Relaxed structures from a DFT study of randomly placed interstitial N atoms in Al3Sc (Pm-3m); 2.9 per 100 lattice sites

They can include metastable forms, forms that only their symmetry keeps from distorting, and reference structures, such as a clean host or a free molecule. Many lattices were held, and may come from another functional. Learned potentials proposed many of the starting structures, and made any amorphous part.

A periodic cell (156 Al, 6 N and 52 Sc atoms), relaxed in PBEsol with the lattice free:
214
Lattice="-0.0005 8.1654 -12.2661 -0.0006 12.2487 8.1778 16.3483 -0.0008 0.0001" pbc="T T T"
Sc 16.343 8.169 -12.255
Al 6.128 8.17 -10.252
Al 2.045 8.176 -10.228
Al 10.209 8.163 -10.244
Al 14.327 8.165 -10.204
Al 0.013 10.213 -10.216
Al 4.082 10.211 -10.23
Al 8.162 10.2 -10.245
Al 12.282 10.179 -10.23
Al 10.204 6.143 -8.184
Al 14.321 6.124 -8.163
Al 2.023 6.162 -8.179
Al 6.141 6.15 -8.202
Sc 0 8.172 -8.159
Sc 4.083 8.166 -8.197
Sc 8.169 8.186 -8.204
Sc 12.272 8.165 -8.175
Al 2.045 10.21 -8.172
Al 6.093 10.204 -8.183
Al 10.224 10.211 -8.192
Al 14.339 10.205 -8.168
Sc 0.01 12.25 -8.174
N 10.221 12.233 -8.186
Sc 12.374 12.237 -8.184
Sc 4.08 12.258 -8.169
Sc 8.065 12.252 -8.178
Al 2.039 14.295 -8.171
Al 10.225 14.26 -8.179
Al 8.163 6.103 -6.185
Al 6.113 8.167 -6.175
Al 10.2 8.173 -6.173
Al 8.15 10.204 -6.161
Al 10.219 12.242 -6.158
Al 12.282 14.281 -6.154
Al 14.326 16.338 -6.167
Al 2.026 4.095 -6.113
Al 6.147 4.091 -6.148
Al 10.194 4.074 -6.106
Al 14.319 4.096 -6.119
Al 0.011 6.119 -6.137
Al 12.242 6.126 -6.122
Al 4.084 6.155 -6.121
Al 2.072 8.18 -6.135
Al 14.299 8.162 -6.106
Al 0.021 10.215 -6.129
Al 4.08 10.208 -6.127
Al 12.265 10.197 -6.139
Al 6.095 12.245 -6.115
Al 14.338 12.231 -6.135
Al 2.043 12.25 -6.121
Al 0.009 14.29 -6.132
Al 4.081 14.295 -6.109
Al 8.161 14.299 -6.125
Al 2.038 16.329 -6.124
Al 6.133 16.341 -6.112
Al 10.212 16.312 -6.148
Sc 8.167 8.152 -4.201
Sc 12.273 16.332 -4.199
Sc 4.098 4.058 -4.105
Sc 8.157 4.069 -4.078
Sc 12.27 4.105 -4.083
Sc 16.337 4.105 -4.079
Al 2.078 6.107 -4.082
Al 6.115 6.094 -4.106
Al 10.19 6.093 -4.105
Al 14.299 6.148 -4.082
Sc 0.107 8.164 -4.075
Sc 4.108 8.159 -4.084
Sc 12.126 8.169 -4.082
N 14.289 8.168 -4.073
Al 2.075 10.216 -4.079
Al 6.114 10.213 -4.104
Al 10.197 10.214 -4.119
Al 14.299 10.187 -4.091
Sc 0.005 12.235 -4.074
Sc 8.165 12.233 -4.104
Sc 12.262 12.24 -4.106
Sc 4.084 12.258 -4.057
Al 2.022 14.293 -4.081
Al 6.144 14.287 -4.081
Al 10.21 14.28 -4.111
Al 14.318 14.258 -4.099
Sc 4.084 16.328 -4.068
Sc 8.193 16.319 -4.086
Sc 16.332 16.327 -4.084
Al 2.043 18.381 -4.091
Al 6.133 18.355 -4.097
Al 10.214 18.385 -4.103
Al 14.321 18.386 -4.097
Sc 12.277 20.395 -4.075
Al 14.284 8.167 -2.06
Al 8.151 10.187 -2.051
Al 10.208 12.246 -2.066
Al 8.176 14.254 -2.064
Al 12.266 14.299 -2.057
Al 16.344 14.278 -2.056
Al 6.147 16.33 -2.061
Al 10.236 16.327 -2.051
Al 2.016 16.351 -2.052
Al 4.082 18.407 -2.067
Al 8.186 18.384 -2.058
Al 12.269 2.049 -2.033
Al 4.076 2.052 -2.047
Al 8.195 2.067 -2.026
Al 16.34 2.052 -2.036
Al 2.043 4.086 -2.046
Al 6.115 4.081 -2.027
Al 10.232 4.089 -2.031
Al 14.303 4.092 -2.017
Al 0.011 6.111 -2.029
Al 4.104 6.101 -2.045
Al 8.164 6.129 -2.048
Al 12.236 6.101 -2.026
Al 2.085 8.152 -2.029
Al 6.142 8.158 -2.048
N 8.157 8.156 -2.048
Al 10.17 8.164 -2.04
Al 0.002 10.218 -2.026
Al 4.105 10.191 -2.049
Al 12.239 10.248 -2.037
Al 2.027 12.241 -2.046
Al 6.124 12.236 -2.044
Al 14.318 12.25 -2.033
Al 4.076 14.288 -2.019
N 12.263 16.318 -2.049
Al 14.291 16.335 -2.039
Al 12.265 18.351 -2.044
Al 16.345 18.394 -2.037
Al 2.044 2.043 0.004
Al 10.223 2.025 0.009
Al 14.31 2.05 0.001
Al 6.136 2.063 -0.012
Sc 0.011 4.087 0.002
Sc 4.083 4.08 -0.004
Sc 8.178 4.104 0.016
Sc 12.261 4.081 0.02
Al 2.048 6.124 0.006
Al 6.117 6.105 0.017
Al 10.232 6.127 0.023
Al 14.299 6.109 -0.005
Sc 4.112 8.163 0.005
Sc 12.246 8.169 -0.021
Sc 16.334 8.156 -0.024
Al 2.026 10.173 0
Al 6.132 10.176 0.021
Al 10.224 10.219 0.014
Al 14.297 10.225 -0.002
Sc 4.083 12.141 0.021
Sc 8.154 12.232 0.008
Sc 0 12.257 -0.004
Sc 12.265 12.274 -0.013
Al 2.054 14.293 0.005
N 4.092 14.287 0.007
Al 6.113 14.304 -0.003
Al 10.187 14.271 0.011
Al 14.328 14.283 0.019
Sc 8.167 16.317 -0.022
Sc 16.343 16.332 -0.001
Sc 4.08 16.441 0
Sc 8.169 8.157 0.106
Sc 12.261 16.326 0.104
Al 6.099 4.083 2.032
Al 14.344 4.087 2.033
Al 0.012 6.128 2.041
Al 12.279 6.137 2.031
Al 2.042 8.159 2.047
Al 14.304 8.171 2.026
Al 12.268 10.205 2.039
Al 16.334 10.208 2.036
Al 1.994 12.238 2.046
Al 10.245 12.248 2.027
Al 14.303 12.249 2.044
Al 4.061 14.3 2.025
Al 8.173 14.305 2.042
Al 2.049 4.086 2.05
Al 10.215 4.077 2.064
Al 4.076 6.128 2.052
Al 8.168 6.123 2.068
Al 6.117 8.163 2.072
Al 10.238 8.153 2.059
Al 4.07 10.159 2.055
Al 8.192 10.204 2.069
Al 6.144 12.23 2.079
Al 12.266 14.28 2.077
Al 16.34 14.301 2.064
Al 14.344 6.135 4.08
Al 6.1 6.156 4.101
Sc 12.28 8.144 4.092
Sc 0.003 8.171 4.078
Sc 4.075 8.18 4.112
Sc 8.176 8.163 4.087
Al 2.012 10.195 4.092
Al 6.131 10.222 4.097
Al 10.253 10.176 4.098
Al 14.312 10.214 4.08
Sc 3.979 12.249 4.069
Sc 12.27 12.25 4.091
N 6.129 12.261 4.099
Sc 8.286 12.254 4.092
Sc 16.339 12.259 4.094
Al 1.998 14.307 4.09
Al 6.147 14.28 4.086
Al 10.248 14.308 4.097
Al 14.303 14.312 4.097
Al -0.001 10.213 6.136
Al 4.077 10.196 6.149
Al 8.191 10.19 6.147
Al 12.278 10.222 6.106
Al 6.13 12.244 6.115
Al 2.014 12.252 6.143
Al 14.306 12.261 6.14
Al 10.259 12.256 6.15
Sc 4.09 12.258 8.15
Sc 8.178 12.249 8.158

A periodic cell (156 Al, 6 N and 52 Sc atoms), relaxed in PBEsol with the lattice free:
214
Lattice="-12.2886 -8.1417 -4.0981 -8.1871 4.0709 12.2783 -4.0952 12.2048 -8.1839" pbc="T T T"
Al -14.341 4.068 -10.23
Al -12.289 6.104 -10.239
Al -14.348 2.024 -8.188
Sc -16.388 4.067 -8.173
Sc -12.295 4.064 -8.192
Al -14.343 6.102 -8.195
Al -10.246 6.106 -8.187
Sc -12.294 8.126 -8.204
Sc -8.196 8.153 -8.173
Al -6.132 10.161 -8.15
Al -14.357 -0.015 -6.153
Al -10.307 -0.017 -6.165
Al -12.317 2.031 -6.158
Al -8.243 2.043 -6.17
Al -14.318 8.143 -6.151
Al -12.337 -2.045 -6.149
Al -16.394 2.028 -6.142
Al -18.447 4.068 -6.136
Al -14.345 4.074 -6.147
Al -10.261 4.074 -6.147
Al -16.385 6.122 -6.141
Al -12.294 6.108 -6.146
Al -8.201 6.097 -6.139
Al -10.244 8.133 -6.136
Al -6.149 8.122 -6.126
Al -8.196 10.147 -6.094
Al -4.098 10.172 -6.126
Al -6.135 12.202 -6.099
Sc -12.297 -4.092 -4.131
Al -14.356 -2.051 -4.115
Al -10.295 -2.047 -4.132
Sc -16.4 -0.01 -4.109
Sc -12.307 -0.002 -4.107
Sc -8.358 0.002 -4.134
Al -18.433 2.032 -4.09
Al -14.355 2.038 -4.112
Al -6.217 2.023 -4.117
Al -10.303 2.061 -4.118
Sc -4.116 3.981 -4.09
Sc -16.39 4.074 -4.105
Sc -12.309 4.093 -4.103
Sc -8.211 4.05 -4.103
Al -18.421 6.108 -4.088
Al -14.341 6.117 -4.093
Al -10.251 6.106 -4.094
Al -6.151 6.063 -4.09
Al -2.097 6.07 -4.094
Sc -8.189 8.118 -4.078
Sc -4.109 8.118 -4.086
Sc -16.363 8.15 -4.09
Sc -12.293 8.156 -4.087
Al -14.321 10.146 -4.089
Al -10.234 10.152 -4.099
Al -6.15 10.163 -4.076
Sc -8.211 12.199 -4.087
Al -12.291 -6.109 -2.052
Al -14.336 -4.077 -2.06
Al -10.253 -4.078 -2.079
Al -12.306 -2.059 -2.103
Al -8.217 -2.052 -2.061
Al -16.387 -2.036 -2.058
Al -14.365 0.001 -2.099
Al -10.268 0.002 -2.084
Al -6.142 -0.008 -2.057
N -4.096 -0.005 -2.077
Al -16.389 2.035 -2.054
Al -8.225 2.048 -2.054
Al -12.31 2.063 -2.094
Al -14.341 4.082 -2.051
Al -10.256 4.081 -2.056
Al -4.115 6.062 -2.051
Al -6.16 -4.038 -2.038
Al -18.422 -0.002 -2.034
Al -4.113 2.006 -2.011
Al -6.173 4.038 -2.038
Al -2.073 4.029 -2.027
Al -18.425 4.066 -2.045
Al -20.451 6.101 -2.032
Al -16.378 6.109 -2.043
Al -12.293 6.127 -2.041
Al -8.199 6.094 -2.047
Al -18.408 8.142 -2.034
Al -14.345 8.149 -2.03
Al -10.227 8.146 -2.036
Al -6.149 8.123 -2.041
Al -16.354 10.154 -1.994
Al -12.275 10.188 -2.033
Al -8.197 10.152 -2.038
N -12.264 12.208 -2.036
Al -10.235 12.2 -2.037
Sc -12.306 0.001 -0.13
Al -14.331 -6.104 0.007
Sc -16.363 -4.067 -0.003
Sc -12.284 -4.052 -0.011
Al -14.337 -2.047 -0.034
Al -10.231 -2.049 -0.046
Al -6.165 -2.049 0
Sc -16.36 0.002 0.007
Sc -8.183 -0.003 -0.047
Sc -0.028 0.01 -0.014
Al -18.416 2.046 0.006
Al -6.166 2.039 -0.007
Al -2.046 2.041 0.012
Al -14.343 2.053 -0.028
Al -10.235 2.05 -0.036
Sc -4.106 4.042 -0.001
Sc -20.464 4.065 0.016
Sc -16.378 4.074 0.006
Sc -12.291 4.063 0.003
Sc -8.198 4.076 -0.006
Al -22.518 6.106 0.019
Al -18.422 6.104 0.009
Al -14.329 6.111 0.009
Al -10.243 6.109 0.004
Al -6.147 6.095 0.003
Sc -20.461 8.143 0.013
Sc -16.376 8.146 0.022
Sc -8.184 8.136 0.007
Sc -12.283 8.159 0.009
Al -18.41 10.205 0.018
Al -14.333 10.188 0.042
Al -10.214 10.161 0.034
Sc -8.19 12.202 0.008
Al -10.163 14.25 0.026
Sc -4.098 -0.005 0.139
Sc -12.248 12.227 0.127
Al -16.366 -6.094 2.046
Al -14.328 -4.066 2.044
Al -16.322 -2.054 2.026
Al -8.203 -2.064 2
Al -12.275 -2.028 2.034
Al -18.392 0 2.049
Al -14.277 0.002 2.022
N -12.267 -0.007 2.026
Al -10.26 0.003 1.987
Al -6.171 -0.006 2.038
Al -20.494 2.027 2.03
Al -12.27 2.022 2.042
Al -16.348 2.059 2.03
Al -8.197 2.058 2.003
Al -18.432 4.053 2.032
Al -6.139 4.07 2.044
Al -12.283 6.089 2.047
Al -4.098 2.046 2.082
Al -22.534 4.056 2.051
Al -14.34 4.064 2.061
Al -10.219 4.071 2.051
Al -20.485 6.099 2.05
Al -16.383 6.1 2.053
Al -8.184 6.105 2.055
Al -18.432 8.145 2.052
Al -14.335 8.141 2.054
Al -10.228 8.132 2.056
Al -16.376 10.206 2.058
Al -12.278 10.161 2.09
Al -8.176 10.17 2.064
Al -14.317 12.234 2.112
Al -10.202 12.211 2.101
Al -12.258 14.25 2.107
Sc -8.23 -0.004 3.99
Sc -16.359 -4.05 4.093
Al -14.287 -2.059 4.115
Al -18.366 -2.004 4.088
Sc -20.564 -0.039 4.074
N -18.4 0.004 4.074
Sc -16.231 0 4.085
Al -18.428 2.016 4.079
Al -14.299 2.043 4.1
Al -10.222 2.04 4.072
Al -6.124 2.043 4.083
Sc -20.502 4.036 4.075
Sc -16.398 4.047 4.097
Sc -12.267 4.057 4.125
Sc -8.172 4.051 4.1
Al -18.449 6.084 4.081
Al -14.347 6.113 4.086
Al -10.221 6.115 4.085
Al -6.118 6.089 4.091
Sc -16.395 8.142 4.086
Sc -12.293 8.126 4.087
Sc -8.165 8.135 4.12
Al -14.341 10.176 4.109
Al -10.23 10.166 4.107
Sc -12.282 12.203 4.11
Sc -12.236 -0.014 4.184
Al -20.469 -2.039 6.146
Al -18.42 -0.009 6.111
Al -16.394 2.03 6.124
Al -12.257 2.022 6.111
Al -8.126 2.019 6.134
Al -10.18 4.05 6.122
Al -14.396 4.07 6.115
Al -6.065 4.07 6.107
Al -12.295 6.132 6.077
Al -8.156 6.088 6.112
Al -14.35 8.124 6.115
Al -10.266 8.122 6.108
Al -12.301 10.15 6.148
Al -18.387 -4.064 6.181
Al -16.337 -2.037 6.159
Al -14.283 0.01 6.169
Al -10.188 0.014 6.164
Sc -12.283 4.072 8.018
Al -18.428 -2.053 8.182
Sc -16.394 0.016 8.164
Sc -12.247 0.081 8.208
Al -14.385 2.04 8.173
Al -10.17 2.055 8.214
N -14.388 4.07 8.187
N -10.173 4.066 8.19
Sc -8.017 4.083 8.178
Al -10.206 6.079 8.161
Al -10.245 4.072 10.237
Al -12.283 2.058 10.27

A periodic cell (156 Al, 6 N and 52 Sc atoms), relaxed in PBEsol with the lattice free:
214
Lattice="-4.0857 12.2408 -0.0032 -0.0008 0.004 -16.3604 -16.3446 -4.0808 0.0002" pbc="T T T"
Sc -8.186 -0.014 -16.357
Sc -4.092 -0.016 -16.353
Al -6.13 2.026 -16.353
Sc -4.069 4.073 -16.354
N -10.214 8.149 -16.357
Sc -12.374 8.164 -16.356
Sc -8.055 8.154 -16.36
Sc -4.097 8.164 -16.359
Al -10.221 10.178 -16.36
Al -6.09 10.226 -16.354
Sc -16.331 -4.046 -16.348
Al -14.305 -2.041 -16.339
Al -14.287 2.044 -16.318
Al -2.051 2.032 -16.328
Sc -16.359 4.048 -16.323
Sc -12.247 4.117 -16.324
Al -18.397 6.122 -16.348
Al -14.344 6.117 -16.333
Al -2.063 6.124 -16.33
Sc -16.339 -0.008 -16.239
Al -16.346 -2.043 -14.272
Al -12.265 -2.026 -14.32
Al -8.198 -2.036 -14.309
Al -14.277 0.02 -14.289
Al -10.222 0.003 -14.321
Al -6.135 -0.012 -14.306
Al -2.041 0.009 -14.311
Al -16.367 2.043 -14.283
Al -12.231 2.033 -14.323
Al -8.164 2.04 -14.325
Al -4.094 2.034 -14.313
Al -18.429 4.084 -14.32
Al -14.304 4.082 -14.293
Al -10.168 4.094 -14.319
Al -6.126 4.073 -14.319
Al -2.064 4.077 -14.274
Al -16.383 6.133 -14.324
Al -12.255 6.128 -14.313
Al -8.136 6.11 -14.312
Al -4.092 6.113 -14.31
Al -18.394 8.171 -14.312
Al -14.344 8.156 -14.317
Al -10.213 8.165 -14.335
Al -6.092 8.169 -14.304
Al -8.156 10.212 -14.311
Al -4.088 10.216 -14.315
Sc -16.343 -4.068 -12.266
Al -10.216 -2.056 -12.266
Al -14.297 -2.017 -12.256
Sc -16.34 0.013 -12.272
Sc -12.245 0.013 -12.255
Sc -8.174 -0.015 -12.282
Sc -4.094 0 -12.276
Al -10.172 2.023 -12.272
Al -6.138 2.037 -12.282
Al -2.049 2.046 -12.269
Al -14.289 2.062 -12.272
Sc -16.455 4.091 -12.259
N -14.292 4.095 -12.286
Sc -12.131 4.084 -12.275
Sc -8.166 4.081 -12.271
Sc -4.111 4.079 -12.27
Al -18.43 6.146 -12.276
Al -14.306 6.119 -12.28
Al -10.172 6.125 -12.282
Al -6.132 6.124 -12.269
Al -2.09 6.107 -12.266
Sc -12.257 8.142 -12.296
Sc -16.356 8.167 -12.269
Sc -8.163 8.164 -12.303
Sc -4.094 8.165 -12.272
Al -10.217 10.209 -12.293
Al -6.128 10.205 -12.281
Al -6.148 -0.007 -10.262
Al -2.036 0.007 -10.262
Al -16.359 2.021 -10.258
Al -4.097 2.05 -10.264
Al -14.281 4.092 -10.28
Al -10.204 8.163 -10.25
Al -8.172 10.184 -10.268
Al -16.345 -2.03 -10.231
Al -12.253 -2.044 -10.21
Al -14.291 0.008 -10.216
Al -10.201 -0.006 -10.22
Al -12.226 2.035 -10.217
Al -8.165 2.036 -10.224
Al -18.446 4.08 -10.244
Al -10.173 4.09 -10.207
Al -6.136 4.083 -10.226
Al -2.055 4.079 -10.238
Al -12.23 6.138 -10.228
Al -8.162 6.133 -10.226
Al -4.106 6.12 -10.226
Al -16.365 6.157 -10.249
Al -18.393 8.173 -10.224
Al -14.303 8.159 -10.219
Al -6.133 8.163 -10.229
Al -12.258 10.195 -10.237
Al -4.103 10.204 -10.231
Sc -4.09 -0.003 -8.293
Sc -16.338 4.086 -8.335
Al -14.314 -2.042 -8.188
Al -10.192 -2.046 -8.173
Sc -16.342 0.021 -8.198
Sc -12.237 -0.007 -8.169
Sc -8.152 -0.001 -8.174
Sc -0.026 -0.001 -8.187
Al -14.276 2.025 -8.223
Al -10.205 2.049 -8.18
Al -6.143 2.047 -8.193
Al -2.04 2.054 -8.216
Sc -12.274 4.097 -8.208
Sc -8.162 4.091 -8.165
Sc -4.105 4.059 -8.186
Al -18.41 6.13 -8.207
Al -10.206 6.128 -8.177
Al -6.131 6.128 -8.179
Al -2.069 6.109 -8.216
Al -14.288 6.151 -8.207
Sc -16.347 8.147 -8.166
Sc -12.249 8.165 -8.181
Sc -8.17 8.187 -8.169
Sc -4.083 8.157 -8.171
Al -10.221 10.195 -8.196
Al -6.122 10.19 -8.202
Al -16.345 -2.022 -6.19
Al -14.275 0.02 -6.191
Al -16.335 2.071 -6.186
Al -12.257 2.065 -6.164
N -16.352 4.07 -6.162
Al -14.314 4.085 -6.161
Al -2.056 4.078 -6.178
Al -16.349 6.074 -6.16
Al -18.431 8.139 -6.159
Al -12.256 -2.059 -6.129
Al -10.188 0.017 -6.143
Al -6.11 -0.004 -6.13
N -4.071 0.005 -6.134
Al -2.051 0.007 -6.138
Al -4.092 2.024 -6.14
Al -8.163 2.058 -6.13
Al -18.381 4.065 -6.148
Al -10.227 4.101 -6.143
Al -6.137 4.076 -6.133
Al -12.264 6.136 -6.135
Al -8.17 6.149 -6.129
Al -4.083 6.083 -6.144
Al -14.279 8.138 -6.145
Al -10.229 8.173 -6.115
Al -6.105 8.172 -6.13
Al -12.262 10.189 -6.143
Al -8.172 10.222 -6.132
Al -4.093 10.2 -6.137
Sc -16.323 0.033 -4.204
Sc -16.341 -4.05 -4.098
N -12.271 -2.052 -4.099
Al -14.283 -2.044 -4.132
Al -10.244 -2.042 -4.09
Sc -8.178 0 -4.088
Sc -12.266 0.115 -4.098
Al -6.139 2.049 -4.069
Al -2.024 2.044 -4.097
Al -14.296 2.074 -4.095
Al -10.201 2.079 -4.091
Sc -12.272 4.081 -4.096
Sc -8.164 4.095 -4.095
Sc -4.06 4.056 -4.096
Al -18.423 6.093 -4.074
Al -14.288 6.097 -4.079
Al -10.219 6.118 -4.08
Al -6.117 6.123 -4.092
Al -2.06 6.107 -4.095
Sc -16.37 8.022 -4.101
Sc -4.063 8.146 -4.103
Sc -12.277 8.163 -4.073
Sc -8.174 8.186 -4.077
Al -10.242 10.208 -4.063
Al -6.106 10.195 -4.069
Sc -4.088 0.002 -3.975
Sc -16.352 4.052 -3.993
Al -12.28 -2.055 -2.07
N -16.347 -0.018 -2.053
Al -10.208 4.103 -2.057
Al -8.147 6.12 -2.062
Al -14.335 8.137 -2.051
Al -6.091 8.161 -2.065
Al -16.33 -2.028 -2.025
Al -8.211 -2.032 -2.035
Al -14.324 0.031 -2.04
Al -10.225 0.026 -2.041
Al -6.155 -0.01 -2.021
Al -2.034 0.017 -2.009
Al -16.351 2.005 -2.009
Al -8.173 2.043 -2.044
Al -4.07 2.034 -2.006
Al -12.259 2.097 -2.025
Al -18.419 4.062 -2.006
Al -14.281 4.076 -1.988
Al -6.102 4.076 -2.047
Al -2.026 4.069 -2.04
Al -16.363 6.073 -1.995
Al -12.28 6.107 -2.047
Al -4.07 6.122 -2.046
Al -18.396 8.149 -2.035
Al -10.216 8.164 -2.021
Al -8.154 10.194 -2.02
Al -4.081 10.218 -2.046
Al -10.248 -2.02 -0.011
Sc -12.282 0.009 -0.025
Al -10.212 2.061 -0.001
Sc -8.154 4.096 -0.014
Al -10.204 6.134 -0.006
Al -6.085 6.097 -0.005
Sc -16.356 8.169 -0.017
